Relaxed structures from a DFT study of an O vacancy near the interface of orthorhombic Hf0.5Zr0.5O2(100) on amorphous SiO2

They can include metastable forms and reference structures, such as a clean host or a free molecule. Learned potentials proposed many of the starting structures, and made any amorphous part.

A reaction's end (HHf25O173Si37Zr25, charge +1), relaxed in HSE06:
261
Lattice="11.3069 0 0 0.0483 11.343 0 0 0 25.8547" pbc="T T T"
O 8.641 5.904 0
O 9.684 7.99 0.027
O 11.201 10.264 0.055
O 6.743 1.073 0.185
O 2.876 6.007 0.177
O 4.957 7.65 0.234
O 9.31 1.896 0.292
O 0.334 6.78 0.334
O 7.267 8.848 0.272
O 4.906 4.147 0.428
O 2.454 10.925 0.379
Hf 1.086 4.966 0.934
Zr 2.42 1.838 0.954
Zr 9.113 4.125 0.958
Hf 3.563 9.293 1.04
Zr 11.292 8.6 1.199
Zr 4.644 5.856 1.306
Zr 6.833 10.696 1.282
Hf 10.466 0.612 1.437
Hf 5.918 2.788 1.372
Hf 8.229 7.406 1.422
O 4.244 1.627 1.8
O 8.793 10.753 1.762
O 10.908 3.721 1.853
O 6.572 6.241 1.929
O 1.861 8.469 1.892
O 7.688 3.341 2.446
O 2.021 3.421 2.448
O 5.326 10.103 2.416
O 0.93 1.107 2.467
O 8.879 5.622 2.61
O 9.911 7.941 2.573
O 3.224 5.603 2.689
O 4.168 7.925 2.655
O 11.037 10.242 2.689
O 6.481 1.033 2.755
O 0.711 6.159 2.95
O 5.299 4.052 3.024
O 7.494 8.705 2.98
O 3.018 10.763 3.044
O 9.793 1.637 3.112
Zr 4.595 0.52 3.618
Zr 0.259 2.86 3.618
Zr 2.419 7.354 3.596
Zr 7.053 5.122 3.665
Zr 9.275 9.72 3.715
Hf 7.952 1.82 4.024
Hf 3.432 4.081 4.022
Hf 10.316 6.303 4.016
Hf 5.656 8.605 3.966
Hf 1.258 10.901 3.983
O 3.522 2.008 4.484
O 10.343 4.258 4.534
O 1.255 8.811 4.506
O 8.111 11.113 4.542
O 5.854 6.551 4.578
O 0.519 1.3 5.036
O 5.079 10.349 5.034
O 7.302 3.567 5.069
O 2.762 5.841 5.141
O 9.578 8.114 5.064
O 1.686 3.57 5.24
O 3.92 8.103 5.232
O 8.46 5.838 5.253
O 10.727 10.391 5.272
O 6.2 1.301 5.35
O 4.709 4.304 5.721
O 0.189 6.551 5.72
O 6.963 8.823 5.684
O 2.485 11.107 5.719
O 9.181 2.041 5.761
Zr 4.49 6.375 6.241
Zr 2.309 1.814 6.29
Zr 9.101 4.081 6.299
Zr 0.104 8.649 6.267
Zr 6.863 10.899 6.292
Hf 10.372 0.639 6.613
Hf 8.195 7.477 6.565
Hf 3.66 9.702 6.609
Hf 5.855 2.886 6.667
Hf 1.343 5.146 6.672
H 6.424 6.266 7.106
O 1.947 8.575 7.133
O 4.132 1.781 7.209
O 10.918 4.035 7.198
O 8.683 10.843 7.182
O 0.828 1.149 7.599
O 9.921 7.964 7.633
O 7.622 3.457 7.725
O 3.131 5.672 7.69
O 5.413 10.25 7.66
O 8.666 5.758 7.849
O 4.315 7.96 7.809
O 11.042 10.229 7.826
O 1.972 3.412 7.94
O 6.521 1.18 7.988
O 0.758 6.294 8.348
O 7.531 8.56 8.29
O 9.776 1.772 8.418
O 5.253 4.023 8.398
O 3.078 10.832 8.367
Zr 2.515 7.447 8.874
Zr 9.232 9.745 8.888
Zr 4.75 0.648 8.975
Zr 0.179 2.889 8.963
Zr 6.956 5.177 8.99
Hf 10.205 6.416 9.182
Hf 1.229 10.834 9.152
Hf 3.424 4.045 9.346
Hf 5.723 8.723 9.271
Hf 7.948 1.918 9.359
O 5.736 6.618 9.613
O 1.227 8.782 9.645
O 10.304 4.362 9.822
O 3.548 1.988 9.995
O 8.309 11.285 9.96
O 0.639 1.226 10.11
O 2.741 5.835 10.244
O 9.614 8.156 10.214
O 5.175 10.476 10.249
O 7.318 3.709 10.418
O 8.432 5.968 10.425
O 10.723 10.382 10.363
O 3.915 8.201 10.492
O 6.206 1.462 10.638
O 1.614 3.555 10.625
O 7.048 8.974 10.905
O 4.692 4.33 11.024
O 11.318 6.559 11.002
O 2.279 10.863 11.111
O 9.171 2.22 11.15
Zr 4.457 6.418 11.426
Zr 0.141 8.669 11.441
Zr 2.184 1.562 11.521
Zr 9.061 4.284 11.525
Hf 10.006 0.419 11.675
Zr 6.746 10.972 11.689
Hf 8.247 7.576 11.828
Hf 1.244 5.281 11.853
Hf 5.905 3.054 12.128
O 6.385 6.419 12.118
O 1.843 8.243 12.252
Hf 3.362 9.521 12.312
O 10.878 4.004 12.522
O 0.285 1.497 12.607
O 8.466 11.132 12.582
O 3.028 5.83 12.819
O 9.9 8.2 12.869
O 10.976 10.337 12.94
O 3.479 1.005 12.96
O 8.778 5.828 12.997
O 6.09 1.281 13.144
O 4.619 7.778 13.137
O 5.174 10.411 13.083
O 7.451 3.841 13.223
O 1.899 3.292 13.273
Si 0.29 2.88 13.424
Si 6.107 7.277 13.538
O 7.287 8.325 13.497
O 4.528 3.433 13.561
Si 4.794 0.52 13.789
O 0.824 5.872 13.762
Si 10.344 9.286 14.02
Si 7.804 5.187 14.149
O 2.704 9.875 14.156
Si 2.299 6.142 14.315
Si 3.168 3.521 14.389
O 6.473 6.061 14.581
O 0.321 8.719 14.798
O 11.036 2.677 14.87
O 9.214 9.596 15.13
O 2.908 4.906 15.165
O 2.559 7.463 15.175
Si 1.883 8.942 15.173
O 4.753 0.677 15.41
O 2.866 2.362 15.476
O 8.665 5.009 15.494
O 0.355 0.296 15.99
Si 11.053 1.767 16.208
Si 4.099 1.834 16.376
O 5.054 3.15 16.536
O 9.517 7.356 16.454
O 9.5 1.579 16.601
Si 9.22 8.945 16.633
Si 9.396 5.774 16.738
O 1.794 9.559 16.682
O 10.785 5.005 17.05
Si 0.557 10.493 17.151
O 0.533 2.636 17.317
O 7.484 3.063 17.328
O 7.799 9.151 17.433
O 10.466 9.676 17.385
Si 6.029 3.578 17.757
O 3.667 1.396 17.877
Si 8.688 2.162 17.866
Si 11.067 3.811 18.124
O 8.62 5.572 18.12
O 6.086 5.153 18.15
O 0.873 11.312 18.512
O 8.08 0.932 18.699
O 9.723 3.091 18.705
Si 7.08 8.915 18.9
O 5.543 2.747 19.05
Si 7.321 5.808 19.012
O 5.467 9.062 19.191
Si 4.24 1.845 19.346
O 0.64 4.33 19.344
O 7.302 7.379 19.297
O 1.268 6.889 19.699
O 7.797 9.951 19.912
Si 8.454 0.052 19.995
Si 0.32 10.932 19.983
O 4.694 0.532 20.142
O 0.557 9.358 20.083
O 10.076 11.234 20.098
O 3.283 2.655 20.388
O 7.449 5.06 20.43
Si 1.148 5.426 20.381
O 3.086 8.704 20.412
Si 1.551 8.22 20.579
Si 4.69 8.788 20.61
O 2.617 5.083 20.922
O 0.994 0.416 21.149
O 5.067 4.35 21.228
O 7.998 0.868 21.287
Si 3.554 3.896 21.428
O 5.197 7.445 21.364
Si 4.683 0.159 21.72
Si 6.573 4.607 21.703
O 0.182 5.516 21.683
O 5.05 9.932 21.703
O 1.078 7.93 22.107
O 7.215 3.246 22.264
O 3.264 0.425 22.389
Si 7.239 1.652 22.435
O 5.751 1.042 22.548
Si 1.69 0.635 22.57
O 6.496 5.759 22.844
Si 0.455 6.619 22.842
Si 5.472 7.014 22.9
O 3.345 3.657 23.025
O 1.379 2.106 23.173
O 4.098 6.678 23.671
O 10.405 6.774 23.703
O 1.235 10.905 23.688
O 8.081 1.402 23.802
O 6.186 8.208 23.76
O 1.613 6.213 23.881
Si 2.492 2.838 24.132
Si 2.834 6.937 24.673
O 3.304 1.744 24.985
O 2.674 8.465 25.178
Si 7.931 1.91 25.296
Si 10.187 6.449 25.287
Si 5.896 8.674 25.258
Si 1.144 11.096 25.27
O 1.859 3.575 25.493
O 10.673 4.8 25.538
O 5.223 10.098 25.646
O 7.444 3.409 25.667
O 0.595 1.217 25.799

A reaction's end (HHf25O173Si37Zr25, charge +1), relaxed in HSE06:
261
Lattice="11.3069 0 0 0.0483 11.343 0 0 0 25.8547" pbc="T T T"
O 9.699 7.991 0.027
O 11.216 10.258 0.059
O 6.755 1.074 0.184
O 2.889 6.005 0.171
O 4.967 7.655 0.242
O 9.323 1.892 0.288
O 0.35 6.782 0.326
O 7.278 8.85 0.269
O 4.917 4.145 0.421
O 2.468 10.925 0.378
Zr 2.43 1.836 0.948
Hf 1.1 4.972 0.938
Zr 9.13 4.127 0.95
Hf 3.573 9.293 1.05
Zr 11.309 8.595 1.203
Zr 4.659 5.853 1.302
Zr 6.846 10.698 1.28
Hf 10.476 0.607 1.434
Hf 5.93 2.791 1.372
Hf 8.241 7.406 1.414
O 4.256 1.627 1.794
O 10.924 3.715 1.847
O 8.803 10.752 1.761
O 6.591 6.231 1.916
O 1.876 8.467 1.899
O 7.704 3.341 2.443
O 2.031 3.417 2.445
O 5.34 10.104 2.419
O 0.944 1.1 2.462
O 8.905 5.619 2.591
O 9.921 7.941 2.57
O 3.232 5.6 2.675
O 4.18 7.925 2.672
O 11.047 10.238 2.694
O 6.492 1.035 2.754
O 0.726 6.163 2.941
O 5.313 4.055 3.021
O 7.506 8.7 2.982
O 3.032 10.757 3.042
O 9.808 1.633 3.108
Zr 4.605 0.524 3.613
Zr 0.273 2.851 3.609
Zr 2.434 7.34 3.611
Zr 7.086 5.121 3.653
Zr 9.285 9.712 3.721
Hf 7.966 1.82 4.021
Hf 3.435 4.079 4.01
Hf 10.327 6.317 4.014
Hf 5.666 8.618 3.97
Hf 1.271 10.892 3.982
O 3.519 1.998 4.472
O 10.364 4.257 4.521
O 1.273 8.806 4.515
O 8.12 11.115 4.545
O 5.889 6.554 4.564
O 0.536 1.291 5.031
O 5.088 10.366 5.04
O 7.331 3.57 5.064
O 2.774 5.826 5.132
O 9.596 8.112 5.061
O 1.696 3.563 5.239
O 8.494 5.846 5.212
O 3.963 8.1 5.261
O 10.737 10.388 5.273
O 6.217 1.32 5.352
O 4.697 4.278 5.71
O 0.208 6.541 5.722
O 6.97 8.842 5.688
O 2.496 11.096 5.725
O 9.205 2.042 5.752
Zr 4.593 6.35 6.23
Zr 2.321 1.811 6.282
Zr 9.142 4.095 6.26
Zr 0.1 8.639 6.263
Zr 6.875 10.919 6.288
Hf 10.387 0.641 6.608
Hf 8.142 7.459 6.578
Hf 3.668 9.697 6.609
Hf 5.873 2.92 6.665
Hf 1.391 5.144 6.667
O 1.962 8.57 7.139
O 4.145 1.771 7.193
O 10.955 4.017 7.182
O 8.694 10.858 7.187
O 0.843 1.149 7.597
O 9.912 7.969 7.641
O 7.675 3.437 7.732
O 3.19 5.671 7.716
O 5.421 10.265 7.671
O 8.754 5.729 7.803
O 11.06 10.225 7.82
O 1.997 3.413 7.947
O 4.343 7.955 7.867
O 6.538 1.183 7.988
O 0.779 6.292 8.344
O 7.531 8.579 8.315
O 9.796 1.759 8.426
O 3.091 10.835 8.38
O 5.269 3.927 8.46
H 5.153 6.553 8.759
Zr 7.066 5.113 8.864
Zr 2.502 7.458 8.875
Zr 9.251 9.746 8.873
Zr 4.752 0.7 8.959
Zr 0.186 2.894 8.951
Hf 1.237 10.841 9.149
Hf 10.224 6.434 9.172
Hf 5.722 8.839 9.283
Hf 7.961 1.901 9.367
Hf 3.43 4.047 9.367
O 5.671 6.57 9.586
O 1.222 8.782 9.65
O 10.303 4.372 9.813
O 3.547 1.994 10.022
O 8.316 11.278 9.982
O 0.659 1.233 10.105
O 9.618 8.166 10.222
O 2.728 5.855 10.268
O 5.171 10.532 10.257
O 7.323 3.69 10.423
O 8.402 5.983 10.365
O 10.731 10.389 10.358
O 3.951 8.214 10.517
O 6.214 1.471 10.647
O 1.608 3.564 10.635
O 7.03 8.991 10.907
O 11.307 6.561 11.008
O 9.192 2.22 11.142
O 4.663 4.353 11.069
O 2.259 10.855 11.123
Zr 0.142 8.679 11.448
Zr 2.173 1.562 11.531
Zr 9.045 4.285 11.492
Zr 4.373 6.427 11.507
Hf 9.997 0.415 11.672
Zr 6.746 10.993 11.709
Hf 8.242 7.584 11.803
Hf 1.21 5.274 11.868
Hf 5.892 3.061 12.117
O 6.344 6.48 12.061
O 1.853 8.232 12.247
Hf 3.345 9.545 12.34
O 10.857 3.997 12.519
O 0.27 1.489 12.606
O 8.463 11.149 12.603
O 2.983 5.816 12.868
O 9.89 8.198 12.865
O 10.972 10.328 12.938
O 3.456 0.959 12.973
O 8.747 5.833 12.953
O 6.07 1.285 13.144
O 5.179 10.403 13.098
O 7.437 3.84 13.213
O 4.592 7.777 13.194
O 1.878 3.275 13.282
Si 0.266 2.871 13.422
Si 6.102 7.298 13.52
O 7.29 8.334 13.482
O 4.502 3.413 13.569
Si 4.787 0.514 13.799
O 0.778 5.855 13.786
Si 10.327 9.283 14.018
Si 7.796 5.189 14.125
O 2.687 9.855 14.185
Si 3.146 3.501 14.402
Si 2.244 6.117 14.362
O 6.463 6.06 14.536
O 0.299 8.712 14.802
O 11.006 2.67 14.866
O 9.198 9.604 15.125
O 2.863 4.875 15.194
O 2.514 7.439 15.215
Si 1.856 8.926 15.198
O 4.753 0.668 15.419
O 2.85 2.335 15.483
O 8.663 5.027 15.466
O 0.342 0.296 15.99
Si 11.035 1.766 16.208
Si 4.09 1.822 16.383
O 9.502 7.367 16.449
O 5.036 3.146 16.535
O 9.486 1.573 16.607
Si 9.199 8.954 16.629
Si 9.384 5.783 16.722
O 1.764 9.551 16.702
O 10.772 5.013 17.039
Si 0.533 10.499 17.159
O 0.517 2.644 17.308
O 7.471 3.065 17.319
O 7.776 9.157 17.423
O 10.439 9.688 17.389
Si 6.015 3.579 17.75
O 3.665 1.385 17.886
Si 8.675 2.167 17.867
Si 11.055 3.82 18.115
O 6.069 5.155 18.138
O 8.599 5.574 18.098
O 0.849 11.326 18.513
O 8.069 0.941 18.706
O 9.709 3.103 18.698
Si 7.066 8.919 18.894
O 5.537 2.751 19.047
Si 7.306 5.81 18.999
O 5.457 9.07 19.192
O 0.63 4.342 19.333
O 7.288 7.381 19.283
Si 4.24 1.844 19.351
O 1.267 6.897 19.693
O 7.793 9.949 19.904
Si 8.443 0.053 19.997
Si 0.309 10.939 19.987
O 0.554 9.365 20.075
O 10.064 11.237 20.108
O 4.707 0.539 20.151
O 3.279 2.654 20.389
O 7.439 5.06 20.414
Si 1.146 5.433 20.372
O 3.082 8.713 20.414
Si 1.547 8.228 20.574
Si 4.685 8.796 20.615
O 2.616 5.084 20.907
O 0.985 0.419 21.153
O 5.062 4.353 21.227
O 7.98 0.86 21.291
Si 3.55 3.898 21.424
O 5.197 7.452 21.364
Si 4.684 0.165 21.729
Si 6.57 4.609 21.694
O 0.186 5.522 21.677
O 5.047 9.937 21.709
O 1.073 7.939 22.101
O 7.214 3.248 22.254
O 3.26 0.432 22.383
Si 7.234 1.656 22.439
Si 1.686 0.638 22.572
O 5.746 1.047 22.565
O 6.502 5.763 22.833
Si 0.46 6.624 22.837
Si 5.478 7.019 22.899
O 3.336 3.664 23.02
O 1.373 2.108 23.175
O 4.107 6.682 23.672
O 10.412 6.776 23.699
O 1.241 10.902 23.688
O 8.087 1.411 23.799
O 6.192 8.21 23.762
O 1.623 6.222 23.871
Si 2.491 2.841 24.13
Si 2.842 6.941 24.673
O 3.307 1.743 24.975
O 2.683 8.467 25.182
Si 7.942 1.911 25.296
Si 10.199 6.452 25.283
Si 5.903 8.677 25.26
Si 1.157 11.092 25.271
O 1.866 3.575 25.494
O 10.688 4.804 25.536
O 5.233 10.101 25.65
O 7.456 3.41 25.667
O 0.605 1.213 25.796
O 8.653 5.906 25.843
